Relaxed surfaces of Ca3Cu4Zn4 (I-43m)

Miller indices refer to the conventional cell with roughly a = 7.6 Å. A slab's termination, or an adsorbate's site, needn't be the most stable one. Unless it was free, the lattice is the bulk crystal's, which may come from another functional.

A (321) slab with CH3 added as an adsorbate (1 C, 15 Ca, 20 Cu, 3 H and 20 Zn atoms), relaxed in r2SCAN with the first 27 atoms held:
59
Lattice="6.4675 0 0 -2.1558 16.1329 0 0 0 24.2073" pbc="T T F"
Zn 3.09 12.722 6.362
Ca 0.015 12.13 6.468
Ca 4.389 4.198 6.56
Cu 3.844 8.158 6.624
Cu 3.891 10.617 7.027
Cu 1.85 14.671 7
Zn 5.145 0.646 7.083
Zn 1.069 3.869 7.111
Zn 1.782 9.414 7.192
Ca 2.116 1.016 7.425
Cu -0.548 9.223 7.564
Zn 5.224 6.893 8.133
Ca 2.021 6.479 8.374
Cu 5.966 2.361 8.464
Ca 4.283 14.385 8.579
Cu 3.791 8.931 8.9
Cu -0.497 4.826 8.988
Zn -1.3 11.049 9.048
Zn 0.856 14.286 9.078
Cu 1.552 3.457 9.46
Zn 3.9 3.457 9.46
Ca 2.156 11.523 9.46
Zn 0.856 1.17 10.252
Ca 4.312 0.576 10.457
Ca 0 8.643 10.457
Cu -0.517 12.722 10.498
Cu 5.95 3.181 10.896
Zn 0.89 5.312 11.021
Cu -0.501 15.21 11.042
Zn 2.989 8.445 11.075
Ca 4.347 5.701 11.503
Cu 1.532 13.764 11.497
Zn 3.862 13.909 11.483
Zn 0.778 11.476 12.229
Ca 4.186 10.99 12.321
Ca 2.083 2.848 12.458
Cu 1.785 6.847 12.556
Cu -0.583 13.501 12.879
Zn 5.161 2.725 12.999
Cu 1.624 9.422 12.953
Zn 0.935 15.563 13.102
Zn -0.321 7.778 13.325
Cu 3.836 8.152 13.432
Ca -2.108 15.97 13.721
Cu 3.794 1.238 14.434
Zn 3.284 5.933 14.416
Ca 1.727 13.005 14.639
Cu 3.786 3.638 14.817
Ca 0.143 5.169 14.765
Cu 1.778 7.864 14.802
Zn 3.046 10.052 14.905
Zn -1.518 12.473 14.877
Cu 5.865 2.317 15.234
Zn 1.787 2.273 15.412
Ca -0.305 9.861 15.398
C -0.045 12.203 16.539
H 0.969 11.753 16.642
H 0.072 13.254 16.834
H -0.607 11.767 17.375

A (321) slab with CH3 added as an adsorbate (1 C, 15 Ca, 20 Cu, 3 H and 20 Zn atoms), relaxed in r2SCAN with the first 27 atoms held:
59
Lattice="6.4675 0 0 -2.1558 16.1329 0 0 0 24.2073" pbc="T T F"
Zn 3.09 12.722 6.362
Ca 0.015 12.13 6.468
Ca 4.389 4.198 6.56
Cu 3.844 8.158 6.624
Cu 3.891 10.617 7.027
Cu 1.85 14.671 7
Zn 5.145 0.646 7.083
Zn 1.069 3.869 7.111
Zn 1.782 9.414 7.192
Ca 2.116 1.016 7.425
Cu -0.548 9.223 7.564
Zn 5.224 6.893 8.133
Ca 2.021 6.479 8.374
Cu 5.966 2.361 8.464
Ca 4.283 14.385 8.579
Cu 3.791 8.931 8.9
Cu -0.497 4.826 8.988
Zn -1.3 11.049 9.048
Zn 0.856 14.286 9.078
Cu 1.552 3.457 9.46
Zn 3.9 3.457 9.46
Ca 2.156 11.523 9.46
Zn 0.856 1.17 10.252
Ca 4.312 0.576 10.457
Ca 0 8.643 10.457
Cu -0.517 12.722 10.498
Cu 5.95 3.181 10.896
Zn 0.883 5.339 11.021
Cu -0.535 15.202 11.044
Zn 2.981 8.371 11.06
Ca 4.331 5.675 11.485
Cu 1.506 13.775 11.488
Zn 3.847 13.843 11.551
Ca 4.232 10.871 12.231
Zn 0.804 11.444 12.227
Ca 2.058 2.899 12.494
Cu 1.762 6.832 12.615
Cu -0.582 13.488 12.9
Zn 5.161 2.799 13.012
Cu 1.58 9.344 12.97
Zn 0.913 15.613 13.07
Zn -0.423 7.725 13.169
Cu 3.752 8.164 13.514
Ca -2.097 16.008 13.699
Cu 3.815 1.26 14.422
Zn 3.344 5.919 14.386
Ca 1.761 13.1 14.559
Zn -1.641 12.365 14.726
Cu 3.814 3.649 14.863
Ca 0.169 5.267 14.895
Cu 1.73 7.813 14.924
Zn 2.974 10.171 14.854
Cu 5.898 2.353 15.225
Zn 1.814 2.309 15.433
Ca -0.374 9.605 15.392
H -0.463 7.258 16.585
C 0.634 7.424 16.608
H 1.051 6.541 17.115
H 0.791 8.207 17.367

A (110) slab (6 Ca, 8 Cu and 8 Zn atoms), relaxed in r2SCAN with the first 10 atoms held:
22
Lattice="6.4675 0 0 -2.1558 6.0976 0 0 0 24.3144" pbc="T T F"
Ca 4.312 1.524 10.15
Ca 0 4.573 10.15
Zn 0.856 1.21 10.694
Cu 3.794 5.366 11.524
Cu 1.552 0 12.791
Zn 3.9 0 12.791
Cu -0.517 1.463 12.791
Ca 2.156 3.049 12.791
Zn -1.3 3.677 12.791
Cu 3.794 5.366 14.058
Ca 4.237 5.992 7.404
Zn 3.057 0.569 7.569
Zn -0.483 3.072 7.569
Cu 3.63 2.955 7.666
Cu 1.576 4.407 7.666
Cu 1.538 2.175 8.661
Zn 2.997 4.238 9.643
Zn 0.86 1.216 14.845
Ca 4.383 1.548 15.434
Ca -0.002 4.648 15.434
Zn 3.13 4.426 16.065
Cu 1.797 2.542 16.491

A (310) slab (15 Ca, 20 Cu and 20 Zn atoms), relaxed in r2SCAN with the first 18 atoms held:
55
Lattice="7.4681 0 0 -3.734 11.808 0 0 0 26.3414" pbc="T T F"
Cu -0.896 4.157 11.1
Zn -1.482 6.598 11.296
Cu 0.896 5.856 11.667
Zn -2.252 10.384 11.747
Ca 3.734 4.723 12.233
Zn 1.482 10.871 12.72
Cu 0.896 3.59 12.8
Zn 5.986 2.848 13.171
Cu -0.896 5.29 13.366
Ca 0 8.266 13.414
Ca 3.734 8.266 13.414
Cu -0.896 11.241 13.462
Zn 2.252 1.875 13.657
Cu 4.63 1.133 14.028
Zn 1.482 5.661 14.108
Ca 0 0 14.595
Zn 5.216 6.147 15.081
Cu 0.896 10.675 15.161
Ca 0.151 2.201 7.713
Zn -2.334 8.563 8.061
Cu 4.738 1.328 8.319
Zn 2.498 0.392 8.475
Cu 2.928 2.858 8.722
Ca 3.615 5.864 8.715
Ca -0.095 6.044 8.759
Cu 2.813 8.877 8.81
Zn 2.408 11.332 8.804
Zn 5.308 3.465 9.245
Cu -2.796 10.633 9.312
Ca 0.024 9.586 9.848
Zn 1.453 3.856 10.252
Cu 4.621 8.314 10.484
Zn 2.19 7.599 10.791
Cu 2.842 10.054 10.983
Ca 0.057 1.178 11.117
Ca 3.835 1.264 11.08
Zn -1.49 9.956 15.482
Cu 2.837 0.553 15.742
Ca -0.003 3.434 15.673
Cu 2.85 6.516 15.829
Ca 3.685 3.521 15.958
Zn 2.154 8.918 16.048
Cu 4.625 8.25 16.303
Zn 5.23 0.891 16.498
Ca 0.092 6.789 17.097
Cu 4.689 6.042 17.487
Zn 1.683 1.484 17.562
Cu 6.772 1.879 17.983
Cu 2.859 7.765 18.046
Ca 0.023 10.477 18.034
Ca 3.761 10.721 17.98
Zn 5.903 4.177 18.269
Zn 2.565 5.323 18.286
Cu 0.865 3.671 18.352
Zn -2.256 8.089 18.735

A (211) slab (12 Ca, 16 Cu and 16 Zn atoms), relaxed in r2SCAN with the first 18 atoms held:
44
Lattice="6.4675 0 0 0 10.5614 0 0 0 26.587" pbc="T T F"
Zn 5.167 2.096 11.141
Zn 5.167 8.465 11.141
Cu 3.794 0 11.394
Ca 2.156 2.64 11.455
Ca 2.156 7.921 11.455
Cu 5.95 4.014 12.248
Cu 5.95 6.548 12.248
Ca 0 0 12.979
Cu 1.552 5.281 12.979
Zn 3.9 5.281 12.979
Zn 3.012 0 13.608
Zn 0.856 3.184 14.19
Zn 0.856 7.377 14.19
Cu 5.95 5.281 14.442
Ca 4.312 2.64 14.504
Ca 4.312 7.921 14.504
Cu 1.639 1.267 15.297
Cu 1.639 9.294 15.297
Zn 4.793 0 7.58
Zn 3.106 3.274 8.096
Zn 3.106 7.288 8.096
Ca 0.073 2.604 8.396
Cu 1.843 5.281 8.413
Ca 0.073 7.958 8.396
Cu 3.782 1.355 9.266
Cu 3.782 9.207 9.266
Zn 1.773 0 9.734
Cu 5.877 0 9.94
Ca 4.313 5.281 10.024
Zn 0.844 5.281 10.53
Cu 3.69 0 16.015
Ca 2.138 5.281 15.991
Zn 6.038 0 16.097
Zn 5.148 5.281 16.596
Zn 3.027 2.101 17.227
Zn 3.027 8.461 17.227
Cu 1.61 0 17.47
Ca 0.058 2.659 17.643
Ca 0.058 7.902 17.643
Cu 3.793 4.059 18.273
Cu 3.793 6.502 18.273
Ca 4.155 0 18.943
Cu 5.846 5.281 18.892
Zn 1.773 5.281 19.009

A (321) slab (18 Ca, 24 Cu and 24 Zn atoms), relaxed in r2SCAN with the first 22 atoms held:
66
Lattice="6.4675 0 0 -2.1558 16.1329 0 0 0 26.2032" pbc="T T F"
Zn 0.856 1.17 11.502
Ca 4.312 0.576 11.707
Ca 0 8.643 11.707
Cu -0.517 12.722 11.748
Cu 5.95 3.181 12.146
Cu -0.517 15.211 12.227
Zn 0.856 5.287 12.294
Zn 3.012 8.524 12.324
Ca 4.312 5.762 12.705
Cu 1.552 13.828 12.705
Zn 3.9 13.828 12.705
Zn 0.856 11.541 13.498
Ca 2.156 2.881 13.703
Cu 1.639 6.961 13.744
Ca 4.312 10.947 13.703
Cu -0.517 13.552 14.142
Cu 1.639 9.449 14.222
Zn 5.167 2.762 14.32
Zn 0.856 15.658 14.29
Ca 0 0 14.701
Zn -0.412 8.066 14.701
Cu 3.708 8.066 14.701
Zn 3.077 12.719 7.592
Ca 0.016 12.135 7.687
Ca 4.486 4.21 7.782
Cu 3.874 8.176 7.872
Cu 1.863 14.687 8.227
Zn 5.174 0.661 8.336
Cu 3.9 10.636 8.287
Zn 1.161 3.86 8.437
Zn 1.8 9.408 8.416
Ca 2.135 0.999 8.672
Cu -0.526 9.25 8.828
Zn 5.269 6.903 9.369
Ca 2.073 6.493 9.633
Cu 6.009 2.37 9.715
Ca 4.26 14.366 9.824
Cu -0.454 4.83 10.231
Cu 3.81 8.948 10.154
Zn -1.281 11.103 10.287
Zn 0.826 14.282 10.29
Zn 3.94 3.457 10.643
Ca 2.126 11.488 10.711
Cu 1.604 3.442 10.813
Zn 2.966 5.77 15.487
Ca -0.073 5.189 15.553
Ca 2.111 13.242 15.676
Cu 3.921 1.121 15.768
Cu 1.612 7.79 16.115
Cu 3.74 3.663 16.155
Zn 3.047 9.877 16.286
Zn -1.299 13.149 16.257
Zn 1.792 1.999 16.553
Cu 5.949 2.446 16.706
Ca 0.019 10.238 16.902
Zn 5.43 0.203 17.65
Cu 3.777 11.638 17.658
Ca 3.903 7.403 17.863
Cu 3.882 2.111 18.03
Zn 0.517 6.837 17.992
Ca 0.14 15.543 17.998
Cu 3.76 14.039 18.072
Zn 5.034 4.362 18.158
Cu -0.636 12.706 18.495
Ca 1.756 4.065 18.598
Zn 1.761 12.656 18.625

A (100) slab (18 Ca, 24 Cu and 24 Zn atoms), relaxed in r2SCAN with the first 28 atoms held:
66
Lattice="7.4681 0 0 0 14.9361 0 0 0 26.2221" pbc="T T F"
Ca 0 0 11.244
Ca 3.734 0 11.244
Ca 0 3.734 11.244
Ca 0 7.468 11.244
Ca 3.734 7.468 11.244
Ca 0 11.202 11.244
Cu 4.63 2.838 12.14
Cu 2.838 4.63 12.14
Cu 4.63 10.306 12.14
Cu 2.838 12.098 12.14
Zn 2.252 2.252 12.726
Zn 5.216 5.216 12.726
Zn 2.252 9.72 12.726
Zn 5.216 12.684 12.726
Zn 5.986 1.482 13.496
Zn 1.482 5.986 13.496
Zn 5.986 8.95 13.496
Zn 1.482 13.454 13.496
Cu 0.896 0.896 14.082
Cu 6.572 6.572 14.082
Cu 0.896 8.364 14.082
Cu 6.572 14.04 14.082
Ca 3.734 0 14.978
Ca 0 3.734 14.978
Ca 3.734 3.734 14.978
Ca 3.734 7.468 14.978
Ca 0 11.202 14.978
Ca 3.734 11.202 14.978
Ca 3.588 0.072 7.726
Ca 3.967 10.967 7.71
Ca 0.255 11.254 7.705
Cu 6.764 8.434 8.524
Cu 0.83 14.128 8.514
Cu 6.46 0.728 8.613
Cu 0.78 6.573 8.691
Zn 5.908 13.342 8.813
Zn 1.719 8.818 8.88
Zn 1.226 1.642 9.004
Zn 5.851 6.12 9.037
Zn 5.091 2.333 9.633
Zn 2.367 5.081 9.625
Zn 2.312 12.676 9.649
Zn 5.315 9.662 9.891
Cu 2.832 10.302 10.347
Cu 2.803 2.779 10.361
Cu 4.632 4.619 10.405
Cu 4.649 12.096 10.375
Cu 6.572 0.891 15.824
Cu 6.553 8.353 15.845
Cu 0.903 6.552 15.877
Cu 0.926 13.985 15.864
Zn 5.874 5.918 16.322
Zn 1.374 1.358 16.585
Zn 1.421 8.928 16.572
Zn 6.094 13.539 16.578
Zn 5.374 2.403 17.199
Zn 2.514 12.845 17.21
Zn 2.013 5.072 17.352
Zn 5.287 9.599 17.402
Cu 2.972 2.832 17.546
Cu 4.743 11.925 17.603
Cu 4.44 4.701 17.712
Cu 2.904 10.386 17.692
Ca 7.221 7.204 18.51
Ca 3.473 7.507 18.512
Ca 0.146 11.271 18.478

A (411) slab (18 Ca, 24 Cu and 24 Zn atoms), relaxed in r2SCAN with the first 26 atoms held:
66
Lattice="10.5614 0 0 -5.2807 11.2021 0 0 0 25.5548" pbc="T T F"
Cu 0 4.63 10.873
Zn 5.281 1.007 11.03
Zn 2.096 3.24 11.004
Zn 8.465 3.24 11.004
Ca 0 8.713 11.367
Cu 5.281 7.22 11.789
Ca 2.64 0 12.247
Ca 7.921 0 12.247
Cu 4.014 2.788 12.282
Cu 6.548 2.788 12.282
Zn 5.281 4.96 12.428
Cu 5.281 9.609 12.634
Zn 0 5.986 12.791
Zn -3.184 8.219 12.764
Zn 3.184 8.219 12.764
Ca 0 2.489 13.127
Cu 5.281 0.996 13.549
Ca 2.64 4.979 14.007
Ca 7.921 4.979 14.007
Cu -1.267 7.767 14.042
Cu 1.267 7.767 14.042
Zn 0 9.939 14.188
Cu 5.281 3.385 14.394
Zn 3.184 1.995 14.524
Zn 7.377 1.995 14.524
Zn 5.281 10.964 14.551
Zn 0 2.026 7.675
Ca 5.281 9.83 7.952
Zn 0 5.923 8.538
Cu 0 8.294 8.597
Ca 2.77 1.161 8.83
Ca 7.792 1.161 8.83
Cu -1.266 3.856 8.808
Cu 1.266 3.856 8.808
Zn -2.131 9.348 9.12
Zn 2.131 9.348 9.12
Cu 0 10.656 9.213
Zn 5.281 7.115 9.376
Ca 5.281 3.871 9.672
Cu 0 2.18 10.173
Ca -2.512 6.296 10.343
Ca 2.512 6.296 10.343
Cu -3.992 9.015 10.524
Cu 3.992 9.015 10.524
Zn 5.281 11.127 10.668
Ca 5.281 7.348 14.792
Cu 0 5.954 15.267
Cu 1.265 1.55 15.756
Cu 9.296 1.55 15.756
Ca -2.707 9.83 15.814
Ca 2.707 9.83 15.814
Zn 0 3.711 15.875
Cu 0 8.404 16.079
Zn -1.932 6.898 16.39
Zn 1.932 6.898 16.39
Zn 5.281 4.525 16.451
Ca 5.281 1.204 16.661
Cu 5.281 10.956 17.034
Cu 4.089 6.515 17.254
Cu 6.473 6.515 17.254
Ca 2.453 3.966 17.613
Ca 8.108 3.966 17.613
Zn 5.281 8.659 17.587
Cu 0 2.191 17.812
Zn 2.011 0.834 18.011
Zn 8.551 0.834 18.011

A (332) slab (21 Ca, 28 Cu and 28 Zn atoms), relaxed in r2SCAN with the first 29 atoms held:
77
Lattice="10.5614 0 0 0 12.3844 0 0 0 25.5333" pbc="T T F"
Cu 5.281 0.225 10.891
Ca 2.64 3.378 10.858
Ca 7.921 3.378 10.858
Zn 0 5.646 11.326
Cu 4.014 10.448 11.273
Cu 6.548 10.448 11.273
Cu 0 8.151 11.59
Ca 0 11.259 11.655
Zn 3.184 0.215 12.287
Zn 7.377 0.215 12.287
Zn 5.281 5.182 12.311
Cu 0 3.602 12.483
Ca 2.64 6.755 12.451
Ca 7.921 6.755 12.451
Cu 1.267 1.441 12.865
Cu 9.294 1.441 12.865
Zn 5.281 9.024 12.919
Ca 5.281 2.252 13.247
Cu 5.281 11.529 13.183
Zn 2.096 3.592 13.879
Zn 8.465 3.592 13.879
Zn 0 8.56 13.903
Ca 2.64 10.133 14.043
Ca 7.921 10.133 14.043
Cu 5.281 6.98 14.075
Zn 0 0.017 14.511
Cu 4.014 4.819 14.457
Cu 6.548 4.819 14.457
Cu 0 2.522 14.775
Zn 0 7.66 7.677
Ca 2.991 8.662 7.722
Ca 7.571 8.662 7.722
Zn 2.024 2.473 7.767
Zn 8.537 2.473 7.767
Cu 5.281 6.006 7.909
Zn 0 11.386 8.132
Cu 4.009 3.706 8.182
Cu 6.553 3.706 8.182
Cu 0 1.378 8.395
Ca 0 4.649 8.38
Zn 3.084 5.805 8.92
Zn 7.477 5.805 8.92
Zn 5.281 10.528 9.11
Cu 0 9.362 9.329
Ca 2.738 12.311 9.259
Ca 7.823 12.311 9.259
Zn 5.281 2.081 9.462
Cu 1.286 7.084 9.735
Cu 9.276 7.084 9.735
Cu 5.281 4.717 10.006
Ca 5.281 7.726 10.242
Zn 2.114 9.242 10.63
Zn 8.447 9.242 10.63
Zn 0 1.81 10.7
Ca 0 5.629 14.759
Zn 3.221 7.035 15.422
Zn 7.34 7.035 15.422
Zn 5.281 11.873 15.443
Ca 2.633 1.191 15.665
Ca 7.928 1.191 15.665
Cu 0 10.362 15.684
Cu 1.279 8.159 16.027
Cu 9.283 8.159 16.027
Zn 5.281 3.449 16.159
Cu 5.281 5.912 16.297
Ca 5.281 8.924 16.756
Cu 5.281 1.282 17.107
Zn 0 3.006 17.058
Zn 2.133 10.2 17.149
Zn 8.429 10.2 17.149
Ca 2.637 4.707 17.237
Ca 7.924 4.707 17.237
Cu 4.032 11.606 17.472
Cu 6.53 11.606 17.472
Zn 0 6.666 17.558
Cu 0 9.189 17.852
Ca 0 12.306 17.947

A (111) slab (15 Ca, 20 Cu and 20 Zn atoms), relaxed in r2SCAN with the first 17 atoms held:
55
Lattice="10.5614 0 0 5.2807 9.1465 0 0 0 24.9434" pbc="T T F"
Ca 2.64 1.524 10.966
Ca 7.921 1.524 10.966
Ca 5.281 6.098 10.966
Zn 10.561 3.677 11.822
Zn 8.465 7.308 11.822
Zn 12.658 7.308 11.822
Cu 10.561 6.098 12.518
Cu 10.561 1.463 12.604
Cu 6.548 8.415 12.604
Cu 14.575 8.415 12.604
Zn 5.281 3.049 12.71
Ca 5.281 0 13.122
Ca 2.64 4.573 13.122
Ca 7.921 4.573 13.122
Zn 2.096 1.21 13.978
Zn 8.465 1.21 13.978
Zn 5.281 6.726 13.978
Zn 2.038 1.177 7.755
Zn 8.523 1.177 7.755
Zn 5.281 6.793 7.755
Cu 0 0 8.207
Cu 4.009 2.315 8.387
Cu 6.553 2.315 8.387
Cu 5.281 4.517 8.387
Zn 10.561 6.098 8.614
Ca 10.561 3.124 8.78
Ca 7.986 7.585 8.78
Ca 13.137 7.585 8.78
Zn 5.281 0.48 9.324
Zn 3.056 4.333 9.324
Zn 7.506 4.333 9.324
Cu 5.281 3.049 10.352
Zn 0 0 10.548
Cu 9.246 5.338 10.537
Cu 11.877 5.338 10.537
Cu 10.561 7.617 10.537
Cu 0 0 14.64
Cu 4.005 2.312 14.754
Cu 6.556 2.312 14.754
Cu 5.281 4.522 14.754
Zn 10.561 6.098 14.826
Ca 10.561 3.043 15.312
Ca 7.916 7.625 15.312
Ca 13.207 7.625 15.312
Zn 5.281 0.63 16.131
Zn 3.186 4.258 16.131
Zn 7.376 4.258 16.131
Cu 5.281 3.049 16.773
Cu 9.337 5.39 16.809
Cu 11.786 5.39 16.809
Cu 10.561 7.512 16.809
Zn 0 0 16.97
Ca 2.714 1.567 17.438
Ca 7.848 1.567 17.438
Ca 5.281 6.013 17.438
